Relaxed surfaces of LaMgCu2 (P63/mmc)

Miller indices refer to the conventional cell with roughly a = 4.6 Å, c = 9.2 Å. A slab's termination, or an adsorbate's site, needn't be the most stable one. Unless it was free, the lattice is the bulk crystal's, which may come from another functional.

A (0001) slab with F added as an adsorbate (12 Cu, 1 F, 6 La and 6 Mg atoms), relaxed in r2SCAN with the first 12 atoms held:
25
Lattice="0 7.8876 0 -6.8308 3.9438 0 0 0 23.1674" pbc="T T F"
Cu -4.554 2.629 6.753
Cu 0 2.629 6.753
Cu -2.277 6.573 6.753
Mg 0 0 7.044
Mg -2.277 3.944 7.044
Mg -4.554 7.888 7.044
Cu -2.277 1.315 7.444
Cu -4.554 5.258 7.444
Cu 0 5.258 7.444
La -4.554 2.629 9.45
La 0 2.629 9.45
La -2.277 6.573 9.45
Cu -2.276 1.315 11.193
Cu 0 5.258 11.193
Cu -4.555 5.259 11.267
Mg -6.818 3.951 11.789
Mg -2.291 3.952 11.791
Mg -4.553 7.873 11.789
Cu -0.022 2.642 12.386
Cu -2.255 6.586 12.388
Cu -4.554 10.491 12.388
La -2.276 1.314 13.907
La -6.83 9.202 13.907
La -4.563 5.264 14.152
F -4.635 5.305 16.279

A (0001) slab with H2O added as an adsorbate (12 Cu, 2 H, 6 La, 6 Mg and 1 O atoms), relaxed in r2SCAN with the first 12 atoms held:
27
Lattice="0 7.8876 0 -6.8308 3.9438 0 0 0 23.1674" pbc="T T F"
Cu -4.554 2.629 6.753
Cu 0 2.629 6.753
Cu -2.277 6.573 6.753
Mg 0 0 7.044
Mg -2.277 3.944 7.044
Mg -4.554 7.888 7.044
Cu -2.277 1.315 7.444
Cu -4.554 5.258 7.444
Cu 0 5.258 7.444
La -4.554 2.629 9.45
La 0 2.629 9.45
La -2.277 6.573 9.45
Cu -2.274 1.316 11.208
Cu -4.552 5.254 11.204
Cu -0.001 5.256 11.207
Mg -6.825 3.94 11.773
Mg -2.278 3.941 11.772
Mg -4.55 7.879 11.765
Cu -0.006 2.625 12.397
Cu -2.268 6.566 12.399
Cu -4.55 10.51 12.404
La -6.81 9.176 13.931
La -2.271 9.177 13.931
La -4.544 5.252 13.99
H -4.379 3.659 16.533
O -4.254 4.626 16.541
H -3.333 4.754 16.818

A (0001) slab with H2O added as an adsorbate (12 Cu, 2 H, 6 La, 6 Mg and 1 O atoms), relaxed in r2SCAN with the first 12 atoms held:
27
Lattice="0 7.8876 0 -6.8308 3.9438 0 0 0 23.1674" pbc="T T F"
Cu -4.554 2.629 6.753
Cu 0 2.629 6.753
Cu -2.277 6.573 6.753
Mg 0 0 7.044
Mg -2.277 3.944 7.044
Mg -4.554 7.888 7.044
Cu -2.277 1.315 7.444
Cu -4.554 5.258 7.444
Cu 0 5.258 7.444
La -4.554 2.629 9.45
La 0 2.629 9.45
La -2.277 6.573 9.45
Cu -2.285 1.319 11.191
Cu -4.545 5.263 11.216
Cu -6.83 9.192 11.216
Mg -6.825 3.94 11.723
Mg -2.273 3.941 11.783
Mg -4.55 7.886 11.783
Cu -4.526 2.613 12.41
Cu -6.819 6.582 12.404
Cu -2.279 6.559 12.404
La -2.21 1.276 13.908
La -4.618 5.208 13.961
La -6.819 9.283 13.961
H -4.76 2.748 15.374
O -5.556 3.208 15.8
H -5.424 3.131 16.757

A (0001) slab with NH3 added as an adsorbate (12 Cu, 3 H, 6 La, 6 Mg and 1 N atoms), relaxed in r2SCAN with the first 12 atoms held:
28
Lattice="0 7.8876 0 -6.8308 3.9438 0 0 0 23.1674" pbc="T T F"
Cu -4.554 2.629 6.753
Cu 0 2.629 6.753
Cu -2.277 6.573 6.753
Mg 0 0 7.044
Mg -2.277 3.944 7.044
Mg -4.554 7.888 7.044
Cu -2.277 1.315 7.444
Cu -4.554 5.258 7.444
Cu 0 5.258 7.444
La -4.554 2.629 9.45
La 0 2.629 9.45
La -2.277 6.573 9.45
Cu -2.277 1.314 11.208
Cu -4.554 5.258 11.206
Cu 0 5.258 11.212
Mg -2.274 3.946 11.774
Mg -4.558 7.889 11.773
Mg 0 7.883 11.773
Cu -4.549 2.631 12.395
Cu -0.001 2.624 12.395
Cu -2.282 6.575 12.394
La -4.554 5.259 13.929
La -2.277 9.201 13.932
La -0.002 5.259 14.005
N -0.016 5.262 16.724
H -0.882 5.651 17.09
H -6.756 8.265 17.101
H -6.083 9.759 17.104

A (0001) slab (8 Cu, 4 La and 4 Mg atoms), relaxed in r2SCAN with the first 8 atoms held:
16
Lattice="4.5539 0 0 -2.2769 3.9438 0 0 0 32.4614" pbc="T T F"
Cu 2.277 1.315 12.467
Mg 0 0 13.024
Cu 0 2.629 13.581
La 2.277 1.315 15.347
Cu 0 2.629 17.114
Mg 0 0 17.671
Cu 2.277 1.315 18.228
La 0 2.629 19.994
Cu 0 2.629 7.988
Mg 0 0 8.244
Cu 2.277 1.315 8.632
La 0 2.629 10.689
Cu 2.277 1.315 21.742
Mg 0 0 22.302
Cu 0 2.629 22.955
La 2.277 1.315 24.49

A (10-13) slab (40 Cu, 20 La and 20 Mg atoms), relaxed in r2SCAN:
80
Lattice="4.5539 0 0 0 30.0905 0 0 0 27.8211" pbc="T T F"
Mg 0 2.865 7.871
Cu 2.277 2.103 9.031
La 2.277 5.356 9.037
Cu 2.277 15.898 8.998
La 2.277 12.587 9.102
Cu 0 17.21 9.105
La 0 20.292 9.081
La 0 27.512 9.114
Cu 0 0.564 9.151
Mg 2.277 9.049 9.201
Mg 0 23.973 9.187
Cu 0 10.582 9.324
Cu 2.277 25.525 9.327
Cu 0 7.497 9.575
Cu 2.277 22.412 9.564
Mg 0 14.926 10.195
Mg 2.277 29.885 10.218
Cu 0 12.418 11.074
Cu 2.277 27.375 11.11
La 0 2.393 11.233
Cu 2.277 7.165 11.172
Cu 0 22.141 11.169
La 2.277 17.452 11.26
Cu 2.277 14.207 11.435
Cu 0 29.18 11.419
Mg 0 5.794 11.597
Mg 2.277 20.808 11.621
La 0 9.212 11.797
La 2.277 24.198 11.803
Cu 2.277 4.467 11.962
Cu 0 19.499 11.971
Mg 2.277 11.709 12.472
Mg 0 26.699 12.494
La 0 14.141 13.55
Cu 0 4.066 13.643
La 2.277 29.145 13.57
Cu 2.277 19.107 13.674
Cu 2.277 9.343 13.849
Mg 2.277 2.64 13.911
Mg 0 17.685 13.911
Cu 0 24.333 13.854
Cu 0 11.037 13.967
Cu 2.277 26.028 13.972
Cu 2.277 16.263 14.147
Cu 0 1.214 14.178
La 2.277 6.226 14.252
La 0 21.23 14.271
Mg 0 8.672 15.327
Mg 2.277 23.661 15.35
Cu 2.277 0.813 15.859
Cu 0 15.871 15.85
La 2.277 11.173 16.018
La 0 26.159 16.024
Mg 2.277 14.563 16.201
Mg 0 29.577 16.224
Cu 0 6.191 16.402
Cu 2.277 21.163 16.386
La 0 2.886 16.588
La 2.277 17.918 16.561
Cu 2.277 28.205 16.649
Cu 2.277 7.996 16.712
Cu 0 13.229 16.652
Cu 0 22.952 16.747
Mg 2.277 5.485 17.603
Mg 0 20.444 17.626
Cu 0 27.873 18.246
Cu 2.277 12.959 18.257
Cu 2.277 9.845 18.494
Cu 0 24.788 18.497
Mg 0 11.397 18.635
Mg 2.277 26.321 18.62
Cu 0 4.716 18.67
La 0 7.858 18.707
La 0 15.079 18.74
Cu 0 18.16 18.716
La 2.277 22.783 18.719
Cu 2.277 3.177 18.79
Cu 2.277 19.472 18.823
La 2.277 30.014 18.784
Mg 0 2.415 19.951

A (10-12) slab (32 Cu, 16 La and 16 Mg atoms), relaxed in r2SCAN:
64
Lattice="4.5539 0 0 0 24.3797 0 0 0 27.9492" pbc="T T F"
Cu 2.277 2.628 7.789
Cu 0 1.653 8.266
La 0 23.157 8.963
La 0 11.081 9.08
Cu 2.277 21.244 9.446
Mg 0 19.655 9.494
Mg 0 7.604 9.634
Cu 2.277 9.119 9.57
La 0 3.938 9.735
Mg 2.277 1.285 9.823
La 0 15.993 9.776
Mg 2.277 13.543 9.875
Cu 2.277 18.059 10.115
Cu 2.277 6.06 10.206
Cu 2.277 23.27 10.975
Cu 0 0.893 11.062
Cu 2.277 11.134 11.058
Cu 0 13.13 11.16
Cu 0 5.875 11.744
Cu 0 17.992 11.672
La 2.277 20.112 12.019
La 2.277 8.011 12.169
Mg 2.277 16.515 12.309
Mg 0 22.804 12.305
Mg 2.277 4.413 12.363
Mg 0 10.633 12.427
Cu 0 3.113 12.909
Cu 0 15.259 12.865
La 2.277 1.042 13.131
La 2.277 13.242 13.235
Cu 2.277 22.349 13.76
Cu 2.277 10.219 13.945
Cu 0 20.677 14.004
Cu 0 8.548 14.189
La 0 17.654 14.715
La 0 5.475 14.818
Cu 2.277 3.403 15.04
Cu 2.277 15.637 15.084
Mg 2.277 20.263 15.522
Mg 0 2.103 15.586
Mg 2.277 8.092 15.644
Mg 0 14.382 15.64
La 0 22.885 15.78
La 0 10.785 15.93
Cu 2.277 0.642 16.205
Cu 2.277 12.904 16.277
Cu 2.277 17.766 16.789
Cu 2.277 5.624 16.887
Cu 0 19.762 16.891
Cu 0 7.627 16.974
Cu 0 0.456 17.743
Cu 0 12.837 17.834
Mg 0 5.232 18.126
Mg 0 17.353 18.074
La 2.277 2.579 18.214
La 2.277 14.904 18.173
Mg 2.277 23.293 18.315
Cu 0 21.777 18.379
Cu 0 9.652 18.504
Mg 2.277 11.241 18.455
La 2.277 19.815 18.869
La 2.277 7.74 18.986
Cu 2.277 4.864 19.684
Cu 0 3.889 20.16

A (10-10) slab (24 Cu, 12 La and 12 Mg atoms), relaxed in r2SCAN:
48
Lattice="9.294 0 0 0 9.1078 0 0 0 27.4714" pbc="T T F"
Mg 5.151 0.003 7.891
Mg 8.79 0.003 7.891
La 2.324 2.322 9.142
La 2.324 6.798 9.092
Cu 5.272 6.853 9.314
Cu 8.669 6.853 9.314
Cu 5.236 2.24 9.36
Cu 8.705 2.24 9.36
Cu 0.545 4.547 10.245
Cu 4.102 4.547 10.245
Cu 0.737 0.008 10.32
Cu 3.91 0.008 10.32
La 6.971 4.537 10.311
La 6.971 9.091 10.582
Mg 0.122 6.812 11.746
Mg 4.525 6.812 11.746
Mg 0.086 2.296 11.821
Mg 4.561 2.296 11.821
Cu 5.298 4.574 13.044
Cu 8.643 4.574 13.044
La 2.324 0.008 13.088
La 2.324 4.545 13.073
Cu 5.204 9.097 13.144
Cu 8.737 9.097 13.144
Cu 0.557 6.842 14.328
Cu 4.09 6.842 14.328
Cu 0.651 2.257 14.428
Cu 3.996 2.257 14.428
La 6.971 2.286 14.398
La 6.971 6.823 14.383
Mg 4.769 0.019 15.726
Mg 9.172 0.019 15.726
Mg 4.733 4.535 15.651
Mg 9.208 4.535 15.651
La 2.324 6.847 16.889
La 2.324 2.294 17.161
Cu 5.192 2.284 17.227
Cu 8.749 2.284 17.227
Cu 5.384 6.822 17.151
Cu 8.557 6.822 17.151
Cu 0.589 4.591 18.112
Cu 4.058 4.591 18.112
Cu 0.625 9.086 18.157
Cu 4.022 9.086 18.157
La 6.971 4.509 18.329
La 6.971 0.033 18.38
Mg 0.504 6.828 19.581
Mg 4.143 6.828 19.581

A (11-20) slab (20 Cu, 10 La and 10 Mg atoms), relaxed in r2SCAN:
40
Lattice="7.8876 0 0 0 9.294 0 0 0 24.7478" pbc="T T F"
Mg 3.944 0 7.732
Mg 3.944 4.647 7.732
La 6.726 2.324 7.799
La 1.161 6.971 7.799
Cu 1.248 0.483 8.06
Cu 1.248 4.164 8.06
Cu 6.64 5.13 8.06
Cu 6.64 8.811 8.06
Cu 5.278 0.644 10.042
La 2.699 2.324 10.016
Cu 5.278 4.003 10.042
Cu 2.609 5.291 10.042
La 5.188 6.971 10.016
Cu 2.609 8.65 10.042
Mg 0 0 10.256
Mg 0 4.647 10.256
Mg 3.944 0 12.374
Cu 1.401 0.698 12.374
La 6.563 2.324 12.374
Cu 1.401 3.949 12.374
Mg 3.944 4.647 12.374
Cu 6.486 5.345 12.374
La 1.325 6.971 12.374
Cu 6.486 8.596 12.374
Mg 0 0 14.492
Mg 0 4.647 14.492
Cu 5.278 0.644 14.705
La 2.699 2.324 14.732
Cu 5.278 4.003 14.705
Cu 2.609 5.291 14.705
La 5.188 6.971 14.732
Cu 2.609 8.65 14.705
Cu 1.248 0.483 16.688
Cu 1.248 4.164 16.688
Cu 6.64 5.13 16.688
Cu 6.64 8.811 16.688
La 6.726 2.324 16.949
La 1.161 6.971 16.949
Mg 3.944 0 17.016
Mg 3.944 4.647 17.016
